Relaxed structures: P-6m2 WN(10-10) on P6/mmm LaGa2(10-12)

9 cells of WN(10-10) on 2 of LaGa2(10-12), with [1-210] along [1-210]; the film is strained by +0.4% and −0.1% in the plane and +0.1% along its normal. The learned potential PET-MAD placed the film on the substrate, for up to three pairs of terminations. DFT then relaxed up to 6 Å on each side of the interface, with the rest of the substrate held and the rest of the film rigid, and the same atoms of each slab alone.

The strained slab of P-6m2 WN(10-10) alone (45 N and 45 W atoms), relaxed in r2SCAN+rVV10:
90
Lattice="8.5663 0 0 0 8.6544 0 0 0 24" pbc="T T F"
N 1.167 0.201 6.751
N 4.022 0.201 6.751
N 6.878 0.201 6.751
N 1.167 3.086 6.751
N 4.022 3.086 6.751
N 6.878 3.086 6.751
N 1.167 5.971 6.751
N 4.022 5.971 6.751
N 6.878 5.971 6.751
W 2.594 1.643 7.452
W 5.449 1.643 7.452
W 8.304 1.643 7.452
W 2.594 4.528 7.452
W 5.449 4.528 7.452
W 8.305 4.528 7.452
W 2.594 7.413 7.452
W 5.449 7.413 7.452
W 8.304 7.413 7.452
N 2.594 0.202 9.118
N 5.449 0.202 9.118
N 8.305 0.202 9.118
N 2.594 3.086 9.118
N 5.449 3.087 9.118
N 8.305 3.087 9.118
N 2.594 5.972 9.118
N 5.449 5.971 9.118
N 8.305 5.971 9.118
W 1.166 1.644 9.886
W 4.022 1.644 9.886
W 6.877 1.644 9.886
W 1.167 4.528 9.886
W 4.022 4.529 9.886
W 6.877 4.529 9.886
W 1.166 7.413 9.886
W 4.022 7.414 9.886
W 6.877 7.413 9.886
N 1.166 0.201 11.553
N 4.021 0.201 11.553
N 6.876 0.201 11.553
N 1.166 3.085 11.553
N 4.021 3.085 11.553
N 6.876 3.085 11.553
N 1.166 5.97 11.553
N 4.021 5.97 11.553
N 6.876 5.97 11.553
W 2.593 1.643 12.376
W 5.449 1.643 12.376
W 8.304 1.643 12.376
W 2.593 4.528 12.376
W 5.449 4.528 12.376
W 8.304 4.528 12.376
W 2.593 7.412 12.376
W 5.449 7.412 12.376
W 8.304 7.412 12.376
N 2.595 0.202 14.009
N 5.45 0.202 14.009
N 8.306 0.202 14.009
N 2.595 3.086 14.009
N 5.45 3.086 14.009
N 8.306 3.086 14.009
N 2.595 5.971 14.009
N 5.45 5.971 14.009
N 8.306 5.971 14.009
W 1.166 1.644 14.851
W 4.022 1.644 14.851
W 6.877 1.644 14.851
W 1.166 4.529 14.851
W 4.022 4.529 14.851
W 6.877 4.529 14.851
W 1.166 7.414 14.851
W 4.022 7.414 14.851
W 6.877 7.414 14.851
N 1.168 0.199 16.505
N 4.024 0.199 16.505
N 6.879 0.199 16.505
N 1.168 3.084 16.505
N 4.024 3.084 16.505
N 6.879 3.084 16.505
N 1.168 5.969 16.505
N 4.024 5.969 16.505
N 6.879 5.969 16.505
W 2.595 1.641 17.215
W 5.451 1.641 17.215
W 8.306 1.641 17.215
W 2.595 4.526 17.215
W 5.451 4.526 17.215
W 8.306 4.526 17.215
W 2.595 7.411 17.215
W 5.451 7.411 17.215
W 8.306 7.411 17.215

The interface (28 Ga, 14 La, 45 N and 45 W atoms), relaxed in r2SCAN+rVV10:
132
Lattice="8.5663 0 0 0 8.6544 0 0 0 38.4" pbc="T T F"
La 2.128 3.409 7.129
La 6.411 3.409 7.129
Ga 2.134 0.075 7.736
Ga 6.417 0.075 7.736
Ga 4.274 1.379 7.931
Ga 8.558 1.379 7.931
La 4.277 6.799 8.718
La 8.56 6.799 8.718
Ga 4.275 3.543 9.32
Ga 8.558 3.543 9.32
Ga 2.134 4.65 9.958
Ga 6.417 4.65 9.958
La 2.143 1.39 10.712
La 6.426 1.39 10.712
Ga 2.133 6.812 11.186
Ga 6.417 6.812 11.186
Ga 4.275 7.837 11.875
Ga 8.559 7.837 11.875
La 0 4.59 12.501
La 4.283 4.59 12.501
Ga 0 1.323 13.137
Ga 4.283 1.323 13.137
Ga 2.142 2.383 13.774
Ga 6.425 2.383 13.774
La 2.139 7.694 14.395
La 6.422 7.702 14.389
Ga 6.423 4.526 15.047
Ga 2.14 4.502 15.073
Ga 4.282 5.543 15.756
Ga 8.563 5.544 15.756
La 4.313 2.279 16.326
La 8.533 2.279 16.326
Ga 0.005 7.734 16.86
Ga 4.274 7.734 16.861
Ga 2.139 0.207 17.307
Ga 6.423 0.162 17.305
La 6.422 5.75 18.497
Ga 2.139 2.263 18.63
La 2.139 5.947 18.656
Ga 6.421 2.033 18.966
Ga 0.034 3.564 18.996
Ga 4.243 3.566 18.995
N 6.419 1.029 20.773
N 0.762 6.766 20.789
N 3.509 6.765 20.789
N 6.419 6.755 20.776
N 0.686 0.968 20.853
N 3.585 0.968 20.853
N 0.698 3.877 20.86
N 3.574 3.877 20.86
N 6.419 4.015 20.865
W 2.136 2.369 21.524
W 2.136 8.223 21.53
W 4.974 8.211 21.542
W 7.864 8.211 21.541
W 4.975 2.447 21.594
W 7.863 2.446 21.594
W 4.99 5.365 21.585
W 7.847 5.365 21.587
W 2.136 5.33 21.694
N 7.827 0.95 23.214
N 2.136 1.006 23.244
N 5.01 0.952 23.214
N 2.135 3.752 23.216
N 4.983 3.925 23.225
N 7.855 3.924 23.225
N 4.981 6.762 23.225
N 7.857 6.765 23.225
N 2.136 6.892 23.241
W 6.419 2.453 23.945
W 0.652 2.431 24.032
W 3.62 2.432 24.032
W 0.767 5.325 23.999
W 3.503 5.325 24.001
W 0.685 8.225 24.015
W 3.587 8.225 24.014
W 6.418 8.195 23.981
W 6.42 5.338 24.056
N 0.708 1.002 25.669
N 3.563 1.002 25.669
N 6.419 1.002 25.669
N 0.708 3.887 25.669
N 3.563 3.887 25.669
N 6.419 3.887 25.669
N 0.708 6.772 25.669
N 3.563 6.772 25.669
N 6.419 6.772 25.669
W 2.135 2.445 26.491
W 4.991 2.445 26.491
W 7.846 2.445 26.491
W 2.135 5.33 26.491
W 4.991 5.33 26.491
W 7.846 5.33 26.491
W 2.135 8.214 26.491
W 4.991 8.214 26.491
W 7.846 8.214 26.491
N 2.137 1.003 28.125
N 4.992 1.003 28.125
N 7.848 1.003 28.125
N 2.137 3.888 28.125
N 4.992 3.888 28.125
N 7.848 3.888 28.125
N 2.137 6.773 28.125
N 4.992 6.773 28.125
N 7.848 6.773 28.125
W 0.709 2.446 28.967
W 3.564 2.446 28.967
W 6.419 2.446 28.967
W 0.709 5.331 28.967
W 3.564 5.331 28.967
W 6.419 5.331 28.967
W 0.709 8.216 28.967
W 3.564 8.216 28.967
W 6.419 8.216 28.967
N 0.711 1.001 30.621
N 3.566 1.001 30.621
N 6.421 1.001 30.621
N 0.711 3.886 30.621
N 3.566 3.886 30.621
N 6.421 3.886 30.621
N 0.711 6.77 30.621
N 3.566 6.77 30.621
N 6.421 6.77 30.621
W 2.138 2.443 31.331
W 4.993 2.443 31.331
W 7.848 2.443 31.331
W 2.138 5.328 31.331
W 4.993 5.328 31.331
W 7.848 5.328 31.331
W 2.138 8.213 31.331
W 4.993 8.213 31.331
W 7.848 8.213 31.331
